Relaxed crystal structures

Sr4Fe2O7 (C2/m), relaxed in r2SCAN+U:
{"group": "C2/m", "cell": {"a": 13.514, "b": 3.788, "c": 7.576, "beta": 106.3}, "sites": [["Sr", "4i", 0.6456, 0, 0.0713], ["Sr", "4i", 0.6546, 0, 0.5767], ["Fe", "4i", -0.0014, 0, 0.2458], ["O", "2a", 0, 0, 0], ["O", "4i", 0.4973, 0, 0.2965], ["O", "4i", 0.1541, 0, 0.3411], ["O", "4i", 0.8382, 0, 0.1783]]}

Ba4Fe2O7 (C2/m), relaxed in r2SCAN+U:
{"group": "C2/m", "cell": {"a": 13.87, "b": 4.037, "c": 8.01, "beta": 106.71}, "sites": [["Ba", "4i", 0.6438, 0, 0.0734], ["Ba", "4i", 0.6498, 0, 0.5737], ["Fe", "4i", -0.002, 0, 0.235], ["O", "2a", 0, 0, 0], ["O", "4i", 0.4981, 0, 0.2724], ["O", "4i", 0.1462, 0, 0.3396], ["O", "4i", 0.8478, 0, 0.1865]]}

Ba2Fe2O5 (P21/m), relaxed in r2SCAN+U:
{"group": "P2_1/m", "cell": {"a": 6.656, "b": 5.825, "c": 8.516, "beta": 96.67}, "sites": [["Ba", "2e", 0.5165, 0.25, 0.8477], ["Ba", "2e", 0.8335, 0.25, 0.4088], ["Fe", "2e", 0.2533, 0.25, 0.1901], ["Fe", "2e", 0.0172, 0.25, 0.7811], ["O", "2e", 0.1641, 0.25, 0.976], ["O", "2e", 0.5324, 0.25, 0.1801], ["O", "2e", 0.2069, 0.25, 0.6394], ["O", "4f", 0.1592, -0.0085, 0.2882]]}

Sr6Fe2O9 (Cmmm), relaxed in r2SCAN+U:
{"group": "Cmmm", "cell": {"a": 7.498, "b": 18.179, "c": 3.745}, "sites": [["Sr", "4j", 0, 0.1051, 0.5], ["Sr", "4j", 0, 0.3875, 0.5], ["Sr", "4e", 0.25, 0.25, 0], ["Fe", "4g", 0.2484, 0, 0], ["O", "2a", 0, 0, 0], ["O", "4h", 0.3029, 0, 0.5], ["O", "8p", 0.2614, 0.1133, 0], ["O", "4j", 0, 0.245, 0.5]]}

Ba6Fe2O9 (Cmmm), relaxed in r2SCAN+U:
{"group": "Cmmm", "cell": {"a": 7.981, "b": 18.81, "c": 3.997}, "sites": [["Ba", "4j", 0, 0.102, 0.5], ["Ba", "4j", 0, 0.3932, 0.5], ["Ba", "4e", 0.25, 0.25, 0], ["Fe", "4g", 0.2366, 0, 0], ["O", "2a", 0, 0, 0], ["O", "4h", 0.2766, 0, 0.5], ["O", "8p", 0.2637, 0.1064, 0], ["O", "4j", 0, 0.2456, 0.5]]}

Pb4Fe2O7 (C2/m), relaxed in r2SCAN+U:
{"group": "C2/m", "cell": {"a": 13.27, "b": 3.678, "c": 8.432, "beta": 98.14}, "sites": [["Pb", "4i", 0.6774, 0, 0.1188], ["Pb", "4i", 0.6478, 0, 0.571], ["Fe", "4i", -0.0054, 0, 0.22], ["O", "2a", 0, 0, 0], ["O", "4i", 0.4989, 0, 0.309], ["O", "4i", 0.1503, 0, 0.2692], ["O", "4i", 0.8456, 0, 0.2558]]}
